Relaxed point defects in Nb3C (Pmmn)

Each is one defect in a periodic cell, named by the atoms that it adds and removes. Nearby atoms may have rearranged, and its site needn't be the most stable one. Unless it was free, the lattice is the bulk crystal's, which may come from another functional.

One interstitial H atom (C8HNb24), relaxed in r2SCAN with the lattice free:
33
Lattice="-9.2543 0.0027 0.005 -13.8781 0.0205 -6.0606 -4.6243 -8.7522 0.0263" pbc="T T T"
Nb -21.966 -6.517 -5.883
Nb -17.342 -6.514 -5.884
C -24.281 -6.527 -5.7
C -19.653 -6.513 -5.698
Nb -21.971 -3.643 -4.881
Nb -17.352 -3.632 -4.891
Nb -17.347 -0.625 -4.882
Nb -12.719 -0.637 -4.884
H -15.37 -3.235 -4.73
Nb -19.654 -8.02 -4.197
Nb -15.031 -8.034 -4.201
Nb -15.024 -5.063 -4.184
Nb -19.663 -5.015 -4.193
C -17.35 -2.131 -3.375
C -12.72 -2.144 -3.384
Nb -10.402 -2.151 -3.212
Nb -15.035 -2.122 -3.163
Nb -17.346 -6.522 -2.851
Nb -12.708 -6.528 -2.849
C -15.024 -6.539 -2.66
C -10.399 -6.526 -2.667
Nb -12.717 -3.653 -1.852
Nb -8.094 -3.658 -1.853
Nb -12.719 -0.647 -1.853
Nb -8.09 -0.644 -1.847
Nb -15.03 -8.029 -1.165
Nb -10.4 -8.035 -1.172
Nb -10.404 -5.027 -1.166
Nb -5.775 -5.023 -1.166
C -3.461 -2.148 -0.354
C -8.088 -2.155 -0.35
Nb -5.782 -2.154 -0.164
Nb -10.391 -2.118 -0.231

One interstitial B atom (BC16Nb48), relaxed in r2SCAN with the lattice free:
65
Lattice="0 8.8788 6.173 0 -8.7517 5.9895 9.2166 -0.0636 -6.0813" pbc="T T T"
Nb 8.037 0.653 -4.216
Nb 8.03 -2.235 -3.272
C 8.077 2.169 -2.678
Nb 5.747 -0.692 -1.916
Nb 8.032 -5.126 -1.272
Nb 8.069 0.674 -1.176
Nb 8.077 3.69 -1.18
Nb 3.446 0.721 -1.147
C 5.743 -2.183 -0.414
Nb 3.446 -2.179 -0.207
Nb 8.035 -2.225 -0.24
Nb 8.074 6.59 -0.148
Nb 5.763 2.207 0.196
C 8.048 -6.613 0.27
C 3.446 2.21 0.407
C 8.061 2.202 0.362
Nb 5.765 -3.676 1.122
Nb 1.13 -0.667 1.138
Nb 5.762 -0.667 1.138
Nb 5.768 5.09 1.23
Nb 8.056 -5.093 1.771
Nb 3.446 -4.99 1.807
Nb 3.446 0.711 1.901
Nb 8.072 0.716 1.865
Nb 3.446 3.715 1.897
Nb 8.053 3.722 1.863
C 1.127 -2.181 2.624
C 5.766 -2.181 2.624
C 5.735 6.636 2.716
Nb 3.446 -2.166 2.769
Nb 8.079 -2.172 2.809
Nb 3.446 6.693 2.867
Nb 5.784 -6.552 3.147
Nb 1.157 2.228 3.239
Nb 5.735 2.228 3.239
C 3.446 -6.439 3.406
C 8.032 2.232 3.403
C 3.446 2.217 3.45
Nb 1.103 -3.687 4.147
Nb 5.789 -3.687 4.147
Nb 1.147 -0.679 4.162
Nb 5.745 -0.679 4.162
Nb 1.157 5.165 4.268
Nb 5.735 5.165 4.268
Nb 3.446 -5.028 4.88
Nb 8.04 0.738 4.905
Nb 3.446 3.774 4.906
Nb 3.446 0.734 5.038
Nb 3.446 -2.413 5.714
C 1.108 -2.194 5.658
C 5.784 -2.194 5.658
C 1.149 6.696 5.759
Nb 1.129 -6.545 6.186
Nb 1.143 2.299 6.27
Nb 5.749 2.299 6.27
C 3.446 2.369 6.488
B 3.446 -0.748 6.939
Nb 1.125 -3.662 7.219
Nb 1.21 -0.657 7.159
Nb 5.682 -0.657 7.159
Nb 1.127 5.203 7.295
Nb 3.446 1.015 8.084
C 1.157 -2.115 8.705
Nb 1.108 2.327 9.32
Nb 1.145 -0.565 10.247

One interstitial O atom (C16Nb48O), relaxed in r2SCAN with the lattice free:
65
Lattice="0 8.766 6.0554 0 -8.8109 6.1201 9.2076 0.0224 -6.0878" pbc="T T T"
Nb 8.069 0.715 -4.233
Nb 8.039 -2.197 -3.219
C 8.058 2.215 -2.689
Nb 5.766 -0.686 -1.842
Nb 8.082 -5.072 -1.151
Nb 3.465 0.668 -1.197
Nb 8.064 0.705 -1.187
Nb 8.055 3.717 -1.184
C 5.775 -2.204 -0.343
Nb 8.079 -2.192 -0.164
Nb 8.059 6.596 -0.197
Nb 3.465 -2.201 -0.122
Nb 5.76 2.196 0.167
C 8.076 -6.587 0.383
C 3.465 2.138 0.352
C 8.062 2.202 0.35
Nb 5.709 5.112 1.14
Nb 5.786 -3.719 1.191
Nb 1.144 -0.71 1.189
Nb 5.786 -0.71 1.189
Nb 3.465 -5.096 1.889
Nb 8.092 -5.085 1.884
Nb 3.465 0.619 1.859
Nb 8.068 0.692 1.854
Nb 3.465 3.51 1.931
Nb 8.045 3.703 1.852
C 1.148 -2.21 2.688
C 5.782 -2.21 2.688
C 5.755 6.601 2.67
Nb 3.465 -2.209 2.819
Nb 8.098 -2.219 2.868
Nb 3.465 6.631 2.935
Nb 5.777 -6.602 3.24
Nb 1.136 2.176 3.218
Nb 5.793 2.176 3.218
C 3.465 -6.6 3.433
C 3.465 2.093 3.44
C 8.08 2.193 3.399
Nb 1.174 -3.713 4.223
Nb 5.756 -3.713 4.223
Nb 1.15 -0.709 4.224
Nb 5.779 -0.709 4.224
Nb 1.155 5.062 4.212
Nb 5.774 5.062 4.212
Nb 3.465 -5.143 4.926
Nb 3.465 0.668 4.936
Nb 8.074 0.683 4.9
Nb 3.465 3.671 4.899
C 1.165 -2.197 5.737
C 5.765 -2.197 5.737
C 1.155 6.562 5.713
Nb 3.465 -2.099 5.763
Nb 1.17 -6.615 6.287
Nb 1.154 2.178 6.257
Nb 5.775 2.178 6.257
C 3.465 2.18 6.453
Nb 1.144 5.047 7.246
Nb 1.221 -3.699 7.26
Nb 1.151 -0.689 7.279
Nb 5.779 -0.689 7.279
O 3.465 -3.381 7.356
Nb 3.465 0.666 7.959
C 1.175 -2.21 8.79
Nb 1.153 2.164 9.295
Nb 1.163 -0.731 10.334

One interstitial N atom (C16NNb48), relaxed in r2SCAN with the lattice free:
65
Lattice="0 8.7335 5.9899 0 -8.8537 6.1634 9.2116 0.0601 -6.0766" pbc="T T T"
Nb 8.068 0.747 -4.238
Nb 8.041 -2.167 -3.207
C 8.052 2.237 -2.697
Nb 5.755 -0.682 -1.836
Nb 3.466 0.699 -1.196
Nb 8.06 0.718 -1.202
Nb 8.058 3.731 -1.193
Nb 8.086 -5.063 -1.106
C 5.768 -2.207 -0.343
Nb 8.078 6.615 -0.253
Nb 8.066 -2.179 -0.166
Nb 3.466 -2.214 -0.137
Nb 5.772 2.181 0.169
C 8.066 2.203 0.34
C 8.078 -6.59 0.426
C 3.466 2.113 0.378
Nb 5.672 5.111 1.062
Nb 5.783 -3.725 1.2
Nb 1.148 -0.719 1.194
Nb 5.785 -0.719 1.194
Nb 8.077 0.687 1.839
Nb 8.047 3.695 1.843
Nb 8.097 -5.099 1.929
Nb 3.466 0.596 1.873
Nb 3.466 -5.097 1.968
Nb 3.466 3.485 1.957
C 5.749 6.582 2.606
C 1.146 -2.215 2.691
C 5.786 -2.215 2.691
Nb 3.466 -2.23 2.845
Nb 3.466 6.526 2.77
Nb 8.103 -2.228 2.869
Nb 1.135 2.152 3.207
Nb 5.798 2.152 3.207
Nb 5.759 -6.615 3.303
C 8.092 2.176 3.379
C 3.466 -6.594 3.516
C 3.466 2.05 3.463
Nb 1.162 5.032 4.148
Nb 5.771 5.032 4.148
Nb 1.167 -3.725 4.217
Nb 5.766 -3.725 4.217
Nb 1.143 -0.723 4.224
Nb 5.79 -0.723 4.224
Nb 3.466 0.637 4.944
Nb 8.084 0.658 4.875
Nb 3.466 3.637 4.901
Nb 3.466 -5.11 5.099
C 1.164 6.527 5.647
C 1.143 -2.22 5.728
C 5.79 -2.22 5.728
Nb 3.466 -2.078 5.816
Nb 1.154 2.144 6.25
Nb 5.778 2.144 6.25
Nb 1.161 -6.673 6.332
C 3.466 2.144 6.46
N 3.466 -3.613 7.101
Nb 1.261 -3.743 7.226
Nb 1.15 5.008 7.19
Nb 1.151 -0.733 7.277
Nb 5.782 -0.733 7.277
Nb 3.466 0.633 7.953
C 1.183 -2.272 8.769
Nb 1.174 2.118 9.293
Nb 1.178 -0.802 10.317

One interstitial P atom (C16Nb48P), relaxed in r2SCAN with the lattice free:
65
Lattice="-0.0167 8.7435 6.0231 0.0007 -8.8739 6.2107 9.244 -0.0739 6.1053" pbc="T T T"
C 1.102 -2.169 2.674
Nb 1.104 2.202 3.23
Nb 1.262 -3.783 4.081
Nb 1.1 -0.582 4.139
Nb 1.1 5.055 4.227
Nb 5.768 -0.69 4.264
Nb 3.433 0.675 4.95
Nb 3.43 3.675 4.965
C 1.086 6.57 5.695
P 1.081 -2.23 5.8
C 5.756 -2.242 5.755
Nb 3.546 -2.321 5.917
Nb 1.133 2.17 6.328
Nb 5.726 2.162 6.296
Nb 1.094 -6.675 6.404
C 3.431 2.179 6.517
Nb 1.119 5.062 7.201
Nb 1.078 8.076 7.198
Nb 5.763 -3.792 7.319
Nb 5.74 -0.77 7.324
Nb 1.119 -3.882 7.493
Nb 1.132 -0.648 7.508
Nb 3.459 0.636 7.991
Nb 8.034 0.638 7.964
Nb 8.009 3.64 7.99
Nb 3.436 -8.19 8.141
Nb 3.462 -5.205 8.11
Nb 3.441 3.667 8.127
C 5.756 6.578 8.726
C 5.745 -2.299 8.828
Nb 3.416 6.741 8.816
C 1.117 -2.288 8.903
Nb 3.431 -2.303 9.042
Nb 8.048 -2.256 9.001
Nb 1.11 2.093 9.352
Nb 5.74 2.09 9.361
Nb 5.757 -6.681 9.466
C 8.041 2.12 9.524
C 3.43 2.026 9.573
C 3.434 -6.688 9.671
C 3.441 5.132 10.056
Nb 5.648 5.04 10.215
Nb 5.742 -3.817 10.381
Nb 1.094 -0.8 10.435
Nb 5.735 -0.806 10.365
Nb 8.042 0.608 11.029
Nb 8.019 3.604 11.04
Nb 8.051 -8.193 11.129
Nb 8.08 -5.189 11.129
Nb 3.423 0.515 11.08
Nb 3.434 3.391 11.163
C 5.693 -2.299 11.878
Nb 3.428 -2.32 12.041
Nb 8.002 6.493 11.966
Nb 7.903 -2.308 12.109
Nb 5.763 2.07 12.409
C 8.069 2.093 12.58
C 8.03 -6.708 12.672
C 3.422 1.962 12.679
Nb 5.714 -3.815 13.427
Nb 5.735 -0.795 13.427
Nb 8.033 0.589 14.099
Nb 8.056 3.589 14.091
Nb 8.053 -2.326 15.133
C 8.049 2.068 15.643
